Relaxed point defects in Sr4Ti3Zr3O16 (C2)

Each is one defect in a periodic cell, named by the atoms that it adds and removes. Nearby atoms may have rearranged, and its site needn't be the most stable one. Unless it was free, the lattice is the bulk crystal's, which may come from another functional.

O in place of one Sr atom (O81Sr19Ti15Zr15, charge -3, atomic moments summing to 0.9 μB), loosely relaxed in r2SCAN:
130
Lattice="-8.4307 2.8194 0.02 -2.8102 -8.4583 0.0067 -0.0513 2.8194 21.2728" pbc="T T T"
Ti -5.64 -5.6 0.048
Ti -8.453 -2.782 0.049
Ti -2.817 -2.792 0.037
O -7.046 -1.507 0.047
Ti -5.626 0.036 0.021
O -7.019 1.321 0.016
Ti -2.837 -8.424 0.083
O -4.226 -4.316 0.068
O -5.767 -5.734 1.892
O -8.533 -2.928 1.921
O -2.733 -2.827 1.915
O -5.518 -0.106 1.885
O -8.469 2.75 1.933
Sr -8.459 -5.631 2.007
Sr -5.644 -2.806 1.982
Sr -8.465 0.04 2.019
Sr -2.809 -0.023 2.001
Sr -2.791 -5.667 2.056
O -4.298 -7.065 3.653
O -4.264 -4.238 3.7
O -6.988 1.291 3.684
O -7.06 -4.268 3.799
O -7.049 -1.497 3.793
O -4.201 -1.482 3.83
Ti -5.537 -5.656 3.92
O -9.833 -4.363 3.87
Ti -8.449 -2.863 3.944
O -9.802 -1.412 3.88
Ti -5.65 0.027 3.884
O -4.235 1.338 3.895
Ti -2.828 -2.866 3.953
O -1.4 -1.416 3.971
Ti -8.468 2.888 4.18
Sr -8.308 -5.611 5.739
Sr -5.62 -2.874 5.709
Sr -2.961 -0.104 5.747
O -5.709 -5.536 5.784
O -8.295 -2.936 5.824
O -2.959 -2.787 5.812
Sr -8.474 -0.184 5.775
O -5.643 -0.134 5.797
O -0.686 0.805 5.869
O -7.773 2.101 5.858
O -1.419 -1.478 7.473
O -4.241 1.395 7.501
O -9.641 -4.469 7.646
O -6.992 -1.504 7.599
O -4.404 -4.074 7.655
Zr -8.441 2.813 7.845
Zr -5.563 -5.673 7.926
Zr -8.457 -2.913 7.974
Zr -2.827 -2.881 7.953
Zr -5.65 -0.024 7.974
O -7.019 -4.302 8.495
O -9.846 -1.474 8.469
O -4.14 -1.351 8.468
O -7.11 1.289 8.509
O -1.398 1.383 8.509
O -5.625 -5.708 10.139
O -8.441 -2.875 10.148
O -2.819 -2.88 10.126
O -5.624 -0.043 10.149
O -8.442 2.776 10.112
Zr -7.022 -4.3 10.613
Zr -9.84 -1.472 10.642
Zr -4.219 -1.454 10.618
Zr -1.402 1.344 10.62
Zr -7.064 1.372 10.611
O -5.629 -2.866 11.145
O -2.821 -5.691 11.161
O -8.447 -0.051 11.168
O -2.807 -0.061 11.161
O -5.641 2.768 11.151
O -7.025 -4.282 12.828
O -9.829 -1.472 12.842
O -4.221 -1.465 12.835
O -7.068 1.394 12.866
O -1.415 1.366 12.858
Zr -2.831 -5.678 13.32
Zr -5.647 -2.867 13.307
Zr -8.451 -0.046 13.325
Zr -2.832 -0.046 13.311
Zr -5.642 2.784 13.302
O -4.174 -4.21 13.742
O -6.971 -1.388 13.747
O -1.395 -1.429 13.745
O -4.225 1.381 13.722
O -9.812 -4.229 13.766
O -2.914 -5.767 15.464
O -5.783 -3.016 15.459
O -8.57 -0.186 15.46
O -2.884 -0.089 15.451
O -5.643 2.744 15.464
Sr -8.45 -2.839 15.575
Sr -2.813 -2.834 15.552
Sr -5.622 0.009 15.553
Sr -8.461 2.836 15.565
Sr -2.841 2.808 15.561
O -4.27 -1.523 17.285
O -7.083 1.298 17.284
Ti -2.861 -5.622 17.43
O -4.261 -4.324 17.415
Ti -5.669 -2.802 17.408
O -9.893 -1.518 17.408
O -7.065 -1.502 17.411
O -1.442 -1.501 17.382
Ti -8.48 0.018 17.404
Ti -2.862 0.009 17.411
O -4.258 1.313 17.429
O -1.466 1.295 17.387
Ti -5.671 2.835 17.417
O -7.067 4.134 17.411
O -7.084 -4.341 17.467
O -2.874 -5.758 19.316
O -5.619 -2.859 19.315
O -2.905 -0.174 19.308
O -8.467 -0.067 19.315
O -5.777 2.643 19.319
Sr -8.501 -2.792 19.4
Sr -2.877 -2.822 19.401
Sr -5.689 -0.002 19.39
Sr -8.489 2.831 19.403
Sr -2.848 2.831 19.385
O -4.285 4.136 21.139
O -9.909 -1.499 21.228
O -7.089 -1.478 21.224
O -9.892 1.33 21.24
O -4.255 1.311 21.204
O -1.463 1.318 21.194
O -4.285 -4.306 21.255

O in place of one Zr atom (O81Sr20Ti15Zr14, charge +2), loosely relaxed in r2SCAN:
130
Lattice="-8.4307 2.8194 0.02 -2.8102 -8.4583 0.0067 -0.0513 2.8194 21.2728" pbc="T T T"
O -4.201 -7.165 0.015
O -6.992 -4.353 0.022
O -4.214 -4.366 0.023
O -9.789 -1.533 0.029
O -4.2 -1.516 0.014
O -1.394 -1.514 0.029
O -7.02 1.3 0.044
O -7.011 -1.535 0.13
Sr -8.434 -5.675 1.877
Sr -2.768 -5.626 1.864
O -2.797 -2.972 1.896
Sr -5.567 -2.823 1.897
Sr -2.834 -0.061 1.887
Sr -8.443 -0.03 1.89
O -5.67 -5.856 1.964
O -8.48 -3.089 1.961
O -5.527 -0.007 1.98
O -8.379 2.784 1.969
O -7.003 -1.544 3.748
Ti -5.598 -5.68 3.776
O -4.233 -4.377 3.826
Ti -8.374 -2.862 3.837
O -9.772 -1.569 3.838
O -1.358 -1.501 3.811
Ti -8.483 2.798 3.788
O -7.005 -4.378 3.936
Ti -2.801 -2.829 3.898
O -4.191 -1.5 3.867
Ti -5.628 0.012 3.879
O -7.014 1.299 3.938
O -4.223 -7.17 3.976
O -9.871 -4.393 4.069
O -4.198 1.327 4.093
Sr -8.453 -0.153 5.62
Sr -8.451 -5.648 5.704
Sr -2.689 -5.594 5.661
O -2.741 -2.979 5.678
Sr -5.555 -2.809 5.665
Sr -2.991 -0.195 5.796
O -8.286 -2.849 5.87
O -5.698 -0.262 5.859
O -5.55 -5.639 6.005
O -8.461 2.628 6.019
O -4.642 -4.75 6.825
O -0.947 -1.067 6.823
O -9.901 -4.139 7.54
O -4.379 1.392 7.506
O -7.526 -1.05 7.787
Zr -8.419 -2.797 7.97
Zr -5.765 -0.071 7.997
Zr -5.825 -5.83 8.152
Zr -8.318 2.95 8.189
O -4.443 -1.485 8.418
O -6.984 -4.142 8.466
O -2.45 -3.173 8.452
O -10.312 -1.688 8.564
O -1.54 1.291 8.556
O -6.958 1.547 8.61
O -2.596 -2.797 9.867
O -8.516 -2.847 10.131
O -5.758 -5.718 10.217
O -5.655 -0.037 10.197
O -8.432 2.85 10.274
Zr -4.255 -1.463 10.456
Zr -7.078 -4.222 10.712
Zr -7.038 1.369 10.741
Zr -1.478 1.357 10.745
Zr -9.845 -1.509 10.768
O -5.582 -2.895 11.106
O -2.847 -0.096 11.122
O -2.942 -5.597 11.209
O -8.474 -0.04 11.211
O -5.659 2.809 11.195
O -7.065 -4.211 12.829
O -4.17 -1.536 12.778
O -9.826 -1.5 12.888
O -1.429 1.318 12.873
O -7.04 1.376 12.911
Zr -5.606 -2.844 13.307
Zr -2.87 -0.105 13.315
Zr -5.632 2.79 13.344
Zr -2.856 -5.699 13.353
Zr -8.444 -0.046 13.364
O -4.2 1.388 13.726
O -9.837 -4.252 13.787
O -4.226 -4.268 13.787
O -6.959 -1.395 13.755
O -1.394 -1.44 13.777
O -2.885 -5.758 15.486
O -5.725 -2.957 15.475
O -8.546 -0.184 15.495
O -2.945 -0.155 15.47
O -5.641 2.733 15.487
Sr -8.439 -2.832 15.557
Sr -2.819 -2.832 15.566
Sr -5.629 0.007 15.566
Sr -8.453 2.811 15.558
Sr -2.842 2.802 15.563
O -7.073 1.298 17.337
Ti -2.855 -5.62 17.381
O -7.076 -4.344 17.447
O -4.249 -4.334 17.434
Ti -5.662 -2.804 17.367
O -7.055 -1.514 17.444
O -4.267 -1.532 17.393
O -1.429 -1.517 17.425
Ti -8.466 0.016 17.396
Ti -2.858 0.012 17.389
O -1.458 1.285 17.357
Ti -5.668 2.843 17.398
O -7.057 4.129 17.443
O -9.888 -1.526 17.454
O -4.247 1.308 17.457
O -2.9 -5.807 19.34
O -5.651 -2.94 19.347
Sr -8.463 -2.817 19.337
Sr -2.848 -2.802 19.33
O -2.849 -0.143 19.345
Sr -5.655 -0.001 19.341
Sr -8.488 2.808 19.347
Sr -2.863 2.807 19.328
O -8.415 -0.086 19.366
O -5.739 2.653 19.366
Ti -2.862 -5.614 21.202
Ti -5.66 -2.809 21.209
O -9.884 -1.534 21.216
O -4.268 4.11 21.217
Ti -8.459 0.007 21.265
Ti -2.849 0.026 21.276
Ti -5.671 2.847 21.257

O in place of one Zr atom (O81Sr20Ti15Zr14, charge -2), loosely relaxed in r2SCAN:
130
Lattice="-8.4307 2.8194 0.02 -2.8102 -8.4583 0.0067 -0.0513 2.8194 21.2728" pbc="T T T"
Ti -5.623 -5.617 0.011
Ti -8.434 -2.777 0.024
Ti -2.804 -2.789 0.006
O -7.022 -1.509 0.048
Ti -5.615 0.033 0.021
O -4.212 1.298 0.046
O -7.007 -4.332 0.103
O -1.404 -1.526 0.078
O -7.006 1.304 0.083
O -5.504 -5.819 1.949
Sr -8.482 -5.618 1.935
Sr -2.818 -5.648 1.947
O -2.833 -2.989 1.938
O -8.539 -2.897 1.932
Sr -5.618 -2.818 1.937
O -5.531 -0.189 1.937
Sr -2.809 0.001 1.949
Sr -8.446 -0.001 1.955
O -8.482 2.804 1.955
O -7.033 -4.314 3.695
O -6.989 1.286 3.745
O -7.031 -1.528 3.83
O -1.414 -1.525 3.83
Ti -5.665 -5.606 3.9
O -4.212 -4.354 3.887
O -9.85 -4.327 3.885
Ti -8.447 -2.816 3.909
Ti -2.826 -2.832 3.914
O -9.819 -1.513 3.946
O -4.199 -1.542 3.928
Ti -5.631 0.01 3.877
O -4.193 1.3 3.87
Ti -8.451 2.823 3.954
O -4.218 -7.151 4.097
Sr -8.487 -5.688 5.756
Sr -2.816 -5.699 5.815
O -5.878 -5.438 5.802
O -8.361 -2.991 5.825
Sr -5.645 -2.851 5.751
O -2.77 -2.942 5.833
O -5.682 -0.105 5.787
Sr -2.795 -0.061 5.802
Sr -8.433 -0.017 5.78
O -8.225 2.504 5.77
O -1.404 1.355 7.42
O -1.399 -1.495 7.546
O -4.281 1.351 7.468
O -9.796 -4.334 7.587
O -4.26 -4.244 7.601
O -7.036 -1.523 7.559
Zr -5.604 -5.765 7.871
Zr -8.414 -2.934 8.043
Zr -2.791 -2.887 8.007
Zr -5.661 -0.056 7.963
Zr -8.493 2.803 8.094
O -4.19 -1.438 8.417
O -7.063 1.313 8.39
O -9.858 -1.541 8.492
O -6.978 -4.319 8.593
O -5.83 -6.066 10.043
O -2.759 -2.781 10.147
O -5.691 -0.102 10.093
O -8.446 2.711 10.073
O -8.444 -2.934 10.214
Zr -4.276 -1.461 10.597
O -2.232 1.266 10.555
Zr -7.132 1.37 10.62
Zr -7.07 -4.331 10.682
Zr -9.907 -1.516 10.703
O -5.594 -2.933 11.103
O -2.895 -5.583 11.208
O -8.451 -0.083 11.189
O -3.077 0.314 11.246
O -5.644 2.738 11.175
O -4.194 -1.429 12.692
O -7.102 1.404 12.847
O -6.993 -4.299 12.87
O -9.798 -1.512 12.909
Zr -2.898 -5.728 13.186
Zr -5.594 -2.834 13.283
Zr -8.467 -0.055 13.315
Zr -5.676 2.767 13.308
Zr -2.832 0.007 13.429
O -9.834 -4.235 13.706
O -4.169 -4.196 13.718
O -1.442 -1.466 13.729
O -6.961 -1.4 13.741
O -4.306 1.359 13.833
O -1.465 1.383 13.812
O -2.669 -5.529 15.526
O -5.627 -2.884 15.472
Sr -2.816 -2.888 15.534
Sr -8.494 -2.802 15.501
O -3.123 -0.356 15.494
O -8.535 -0.15 15.5
O -5.771 2.735 15.477
Sr -2.777 2.847 15.478
Sr -8.445 2.878 15.482
Sr -5.675 -0.014 15.583
O -1.477 1.3 17.186
Ti -2.831 -5.595 17.374
O -7.082 -4.333 17.351
Ti -5.67 -2.795 17.404
O -7.069 -1.513 17.418
O -1.431 -1.493 17.433
Ti -8.48 0.031 17.418
Ti -2.87 0.016 17.373
O -7.065 1.305 17.404
O -4.253 1.323 17.411
Ti -5.671 2.858 17.377
O -4.264 -4.329 17.47
O -7.07 4.148 17.458
O -9.88 -1.474 17.586
O -4.292 -1.526 17.554
O -2.789 -0.03 19.318
Sr -2.867 2.824 19.335
O -5.784 -2.968 19.367
Sr -8.475 -2.805 19.364
Sr -2.857 -2.81 19.354
O -8.39 -0.091 19.375
Sr -5.674 0.019 19.359
O -0.124 2.591 19.35
O -5.668 2.724 19.356
Sr -8.478 2.825 19.354
O -4.258 -4.325 21.212
O -9.888 -1.531 21.224
O -4.269 -1.516 21.209
O -9.886 1.31 21.24
Ti -2.887 -5.607 21.271
O -4.244 1.293 21.252

O in place of one Zr atom (O81Sr20Ti15Zr14, charge -4), loosely relaxed in r2SCAN:
130
Lattice="-8.4307 2.8194 0.02 -2.8102 -8.4583 0.0067 -0.0513 2.8194 21.2728" pbc="T T T"
Ti -5.621 -5.634 0.032
Ti -8.431 -2.797 0.024
Ti -5.617 0.011 0.032
O -4.211 1.273 0.035
O -7.011 -4.35 0.123
O -7.02 -1.529 0.075
O -1.401 -1.532 0.095
O -7.005 1.287 0.108
O -5.481 -5.844 1.926
O -2.835 -2.999 1.939
O -8.568 -2.903 1.937
O -5.52 -0.205 1.939
O -8.469 2.826 1.948
Sr -2.829 -5.652 1.966
Sr -8.488 -5.629 1.957
Sr -5.605 -2.829 1.951
Sr -8.457 -0.019 1.966
Sr -2.802 -0.003 1.964
O -7.021 -4.299 3.649
O -7.001 1.275 3.721
O -7.032 -1.523 3.83
O -1.41 -1.524 3.804
O -4.206 1.306 3.838
Ti -5.686 -5.608 3.944
O -9.84 -4.336 3.906
O -4.21 -4.346 3.886
Ti -8.45 -2.826 3.914
Ti -2.831 -2.824 3.927
O -4.206 -1.538 3.925
Ti -5.647 0.011 3.891
O -9.815 -1.513 3.96
Ti -8.446 2.815 3.97
O -4.212 -7.161 4.077
Sr -2.865 -5.664 5.806
O -5.899 -5.461 5.76
O -8.321 -3.009 5.814
Sr -5.663 -2.861 5.769
O -2.752 -2.904 5.828
O -5.664 -0.077 5.795
Sr -8.448 0 5.839
Sr -2.838 -0.015 5.815
O -8.218 2.462 5.768
Sr -8.481 -5.68 5.89
O -1.424 1.366 7.25
O -4.279 -4.217 7.5
O -4.255 1.351 7.528
O -9.894 -4.253 7.551
O -7.039 -1.497 7.563
O -1.452 -1.461 7.595
Zr -8.441 -2.908 8.02
Zr -2.842 -2.876 8.035
Zr -5.645 -0.028 8.019
Zr -5.55 -5.747 8.056
Zr -8.561 2.867 8.098
O -7.083 1.354 8.349
O -7.163 -4.413 8.503
O -9.889 -1.51 8.471
O -4.226 -1.45 8.481
O -2.304 1.85 9.829
O -5.654 -0.025 10.125
O -8.437 2.749 10.065
O -5.252 -5.169 10.158
O -2.884 -2.919 10.166
O -8.419 -2.841 10.152
Zr -7.141 1.395 10.601
Zr -7.063 -4.256 10.667
Zr -9.938 -1.535 10.708
Zr -4.221 -1.412 10.698
O -5.588 2.722 11.128
O -2.717 -5.78 11.248
O -5.735 -2.773 11.219
O -8.465 -0.086 11.173
O -2.84 -0.173 11.282
O -7.112 1.406 12.811
O -7.074 -4.291 12.863
O -9.905 -1.425 12.927
O -4.233 -1.503 12.978
Zr -2.891 -5.775 13.209
Zr -2.777 -0.02 13.236
Zr -5.652 -2.871 13.324
Zr -8.477 -0.062 13.292
Zr -5.659 2.742 13.285
O -4.262 -4.306 13.693
O -4.262 1.338 13.722
O -9.814 -4.255 13.781
O -1.4 -1.459 13.774
O -7.044 -1.431 13.808
O -1.431 1.343 13.864
Sr -2.85 -2.868 15.418
O -2.66 -5.479 15.538
O -5.64 -2.94 15.506
Sr -8.502 -2.823 15.527
O -3.094 -0.32 15.537
O -8.583 -0.174 15.517
Sr -5.616 -0.049 15.526
O -5.71 2.651 15.462
Sr -8.469 2.83 15.481
Sr -2.793 2.763 15.453
O -1.461 1.297 17.208
Ti -2.862 -0.012 17.348
Ti -2.837 -5.603 17.376
O -7.088 -4.372 17.373
Ti -5.675 -2.824 17.421
O -7.076 -1.537 17.413
Ti -8.485 -0.005 17.403
O -7.064 1.271 17.381
Ti -5.673 2.813 17.366
O -7.063 4.118 17.409
O -4.26 -4.348 17.512
O -1.429 -1.509 17.461
O -4.257 1.297 17.454
O -9.868 -1.501 17.632
O -4.299 -1.548 17.561
Sr -2.852 -2.816 19.348
Sr -5.672 -0.002 19.349
O -2.779 -0.05 19.343
Sr -8.478 2.799 19.343
Sr -2.87 2.796 19.332
O -5.808 -2.977 19.371
Sr -8.475 -2.835 19.374
O -8.361 -0.096 19.385
O -0.089 2.542 19.354
O -5.713 2.704 19.358
O -4.248 -4.342 21.174
O -9.878 -1.544 21.208
O -4.271 -1.529 21.204
O -9.88 1.298 21.241
O -4.247 1.281 21.244
Ti -2.88 -5.622 21.272
Ti -2.853 0.017 21.269

O in place of one Zr atom (O81Sr20Ti15Zr14, charge -3, atomic moments summing to 0.9 μB), loosely relaxed in r2SCAN:
130
Lattice="-8.4307 2.8194 0.02 -2.8102 -8.4583 0.0067 -0.0513 2.8194 21.2728" pbc="T T T"
Ti -5.623 -5.633 0.023
Ti -8.43 -2.792 0.019
Ti -5.617 0.015 0.022
O -4.211 1.281 0.042
O -7.007 -4.347 0.114
O -7.019 -1.522 0.071
O -1.402 -1.532 0.09
O -7.004 1.292 0.103
Sr -2.823 -5.651 1.948
Sr -8.48 -5.629 1.946
O -2.84 -2.993 1.948
O -8.54 -2.912 1.944
Sr -5.61 -2.827 1.94
O -5.521 -0.198 1.945
O -5.496 -5.833 1.951
Sr -8.452 -0.01 1.956
Sr -2.807 -0.005 1.951
O -8.472 2.809 1.959
O -7.023 -4.311 3.7
O -6.99 1.278 3.739
O -7.028 -1.523 3.843
O -1.415 -1.523 3.826
Ti -5.673 -5.611 3.931
O -4.213 -4.355 3.899
O -9.844 -4.331 3.906
Ti -8.451 -2.819 3.903
Ti -2.829 -2.825 3.917
O -9.816 -1.512 3.948
O -4.204 -1.54 3.934
Ti -5.637 0.009 3.884
O -4.195 1.303 3.861
Ti -8.449 2.818 3.963
O -4.213 -7.158 4.097
Sr -8.485 -5.689 5.812
Sr -2.837 -5.664 5.798
O -5.883 -5.468 5.813
O -8.349 -2.983 5.823
Sr -5.659 -2.852 5.751
O -2.766 -2.932 5.837
O -5.644 -0.078 5.807
Sr -8.445 -0.009 5.807
Sr -2.825 -0.03 5.813
O -8.214 2.466 5.769
O -1.397 1.384 7.312
O -9.844 -4.296 7.547
O -4.306 -4.205 7.56
O -7.033 -1.515 7.561
O -1.447 -1.462 7.573
O -4.27 1.379 7.576
Zr -5.578 -5.748 7.955
Zr -8.446 -2.911 8.008
Zr -2.831 -2.868 8.025
Zr -5.658 -0.053 8.007
Zr -8.521 2.832 8.072
O -7.095 1.315 8.363
O -9.89 -1.522 8.473
O -4.2 -1.424 8.467
O -7.093 -4.356 8.557
O -2.187 1.755 9.886
O -8.423 2.766 10.047
O -5.686 -0.061 10.122
O -5.273 -5.414 10.205
O -8.461 -2.859 10.181
O -2.876 -2.896 10.161
Zr -7.143 1.391 10.601
Zr -7.113 -4.21 10.668
Zr -9.961 -1.512 10.724
Zr -4.228 -1.399 10.689
O -5.559 2.702 11.116
O -2.777 -5.737 11.247
O -5.678 -2.86 11.18
O -8.475 -0.075 11.17
O -2.905 -0.08 11.263
O -7.119 1.418 12.801
O -7.104 -4.256 12.852
O -4.242 -1.501 12.919
O -9.89 -1.44 12.921
Zr -2.899 -5.773 13.22
Zr -2.793 -0.01 13.238
Zr -5.646 -2.874 13.324
Zr -8.478 -0.055 13.296
Zr -5.661 2.744 13.285
O -4.262 -4.299 13.708
O -4.267 1.347 13.737
O -9.824 -4.259 13.764
O -1.42 -1.462 13.754
O -7.03 -1.418 13.786
O -1.442 1.344 13.85
Sr -2.845 -2.867 15.444
O -2.665 -5.493 15.533
O -5.646 -2.923 15.498
Sr -8.5 -2.819 15.517
O -3.098 -0.32 15.529
O -8.564 -0.152 15.51
Sr -5.628 -0.043 15.538
O -5.723 2.664 15.461
Sr -8.475 2.83 15.481
Sr -2.797 2.764 15.467
O -1.463 1.297 17.214
Ti -2.866 -0.012 17.343
Ti -2.837 -5.602 17.37
O -7.087 -4.363 17.368
Ti -5.675 -2.82 17.415
O -7.075 -1.532 17.418
Ti -8.484 0.002 17.403
O -7.065 1.28 17.393
O -4.256 1.304 17.448
Ti -5.675 2.821 17.363
O -7.065 4.125 17.417
O -4.262 -4.344 17.497
O -1.432 -1.508 17.453
O -9.869 -1.493 17.612
O -4.299 -1.546 17.554
Sr -2.854 -2.817 19.345
O -2.786 -0.056 19.345
Sr -5.671 0.002 19.345
Sr -8.481 2.808 19.336
Sr -2.87 2.799 19.328
O -5.794 -2.976 19.375
Sr -8.479 -2.83 19.365
O -8.376 -0.093 19.387
O -0.092 2.563 19.356
O -5.701 2.713 19.359
O -4.252 -4.34 21.201
O -9.881 -1.54 21.224
O -4.269 -1.532 21.218
O -4.248 1.283 21.25
Ti -2.881 -5.62 21.27
Ti -2.855 0.019 21.265
O -9.88 1.298 21.259

O in place of one Ti atom (O81Sr20Ti14Zr15, charge -2), loosely relaxed in r2SCAN:
130
Lattice="-8.4307 2.8194 0.02 -2.8102 -8.4583 0.0067 -0.0513 2.8194 21.2728" pbc="T T T"
Ti -2.813 -2.807 0.014
O -4.279 -1.601 0.014
O -1.546 -1.555 0.005
Ti -5.483 0.013 0.013
O -3.996 1.173 0.04
O -4.023 -7.005 0.361
O -9.984 -4.175 0.435
Sr -8.373 0.147 1.826
Sr -8.613 -5.685 1.925
O -5.618 -5.719 1.943
O -8.366 -2.931 1.937
Sr -5.621 -2.812 1.949
Sr -2.586 -0.046 1.898
Sr -2.828 -5.564 2.036
O -2.84 -2.96 1.98
O -5.616 -0.178 1.964
O -8.412 2.551 2.179
Ti -5.664 -5.637 3.881
O -9.826 -4.298 3.913
O -7.034 -4.35 3.909
O -4.245 -4.338 3.903
Ti -8.438 -2.803 3.898
Ti -2.822 -2.803 3.917
O -9.815 -1.52 3.935
O -7.017 -1.528 3.894
Ti -5.607 -0.009 3.892
O -4.195 1.282 3.864
Ti -8.434 2.845 3.92
O -4.211 -7.133 3.98
O -4.214 -1.553 3.951
O -1.458 -1.513 3.968
O -6.958 1.272 3.983
Sr -8.471 -5.648 5.743
Sr -2.864 -5.639 5.739
Sr -5.665 -2.853 5.734
Sr -8.457 -0.007 5.727
Sr -2.864 -0.007 5.733
O -5.645 -5.735 5.844
O -8.368 -2.961 5.846
O -5.531 -0.18 5.849
O -2.76 -3.019 5.857
O -8.309 2.61 5.907
O -9.95 -4.188 7.592
O -4.305 -4.245 7.578
O -7.134 -1.394 7.565
O -1.533 -1.39 7.565
O -4.304 1.398 7.569
Zr -5.667 -5.689 7.981
Zr -8.471 -2.862 7.99
Zr -2.845 -2.874 7.978
Zr -5.658 -0.059 7.971
Zr -8.462 2.762 7.973
O -1.459 1.355 8.438
O -7.084 -4.28 8.478
O -4.286 -1.486 8.468
O -9.87 -1.443 8.497
O -7.063 1.361 8.478
O -5.662 -5.695 10.146
O -2.846 -2.871 10.149
O -5.659 -0.056 10.146
O -8.463 -2.868 10.164
O -8.468 2.761 10.156
Zr -4.258 -1.469 10.64
Zr -1.441 1.346 10.625
Zr -7.061 1.354 10.649
Zr -7.068 -4.291 10.664
Zr -9.873 -1.462 10.672
O -2.849 -5.693 11.125
O -2.853 -0.057 11.135
O -5.662 -2.876 11.151
O -8.468 -0.049 11.172
O -5.659 2.76 11.156
O -7.014 -4.32 12.843
O -4.233 -1.477 12.816
O -7.033 1.339 12.832
O -1.382 1.296 12.792
O -9.882 -1.442 12.858
Zr -2.827 -5.727 13.305
Zr -5.642 -2.888 13.315
Zr -8.45 -0.06 13.332
Zr -2.828 -0.079 13.307
Zr -5.633 2.736 13.332
O -4.203 -4.263 13.729
O -9.731 -4.208 13.716
O -7.041 -1.467 13.705
O -4.127 1.416 13.709
O -1.376 -1.441 13.764
O -2.97 -5.903 15.362
O -3.004 -0.246 15.429
O -5.791 2.537 15.442
O -5.699 -2.88 15.458
Sr -2.87 -2.834 15.539
O -8.388 -0.088 15.492
Sr -2.801 2.79 15.523
Sr -8.427 -2.845 15.565
Sr -5.661 -0.063 15.581
Sr -8.411 2.762 15.581
O -9.877 -1.536 17.237
O -1.501 1.25 17.239
Ti -2.857 -5.635 17.32
O -7.045 -4.382 17.271
O -4.246 -4.323 17.317
O -6.994 4.1 17.328
Ti -5.686 -2.85 17.425
O -4.309 -1.544 17.426
O -1.466 -1.547 17.385
Ti -8.496 -0.011 17.434
Ti -2.864 0.002 17.352
O -4.268 1.272 17.371
Ti -5.631 2.806 17.395
O -7.086 -1.568 17.53
O -7.101 1.249 17.535
O -0.075 2.523 19.063
Sr -2.899 -2.694 19.274
O -2.881 -0.109 19.298
Sr -5.622 0.025 19.344
O -5.56 2.713 19.306
O -5.585 -3.096 19.363
Sr -8.697 -2.873 19.401
O -8.712 -0.256 19.388
Sr -2.656 2.746 19.406
Sr -8.44 2.955 19.468
O -2.822 -4.588 20.941
O -7.198 -1.602 21.218
O -4.373 -1.49 21.218
O -7.102 1.28 21.182
Ti -5.741 -2.759 21.273
Ti -8.498 0.085 21.276
O -9.893 1.346 21.292
O -6.845 4.07 21.264
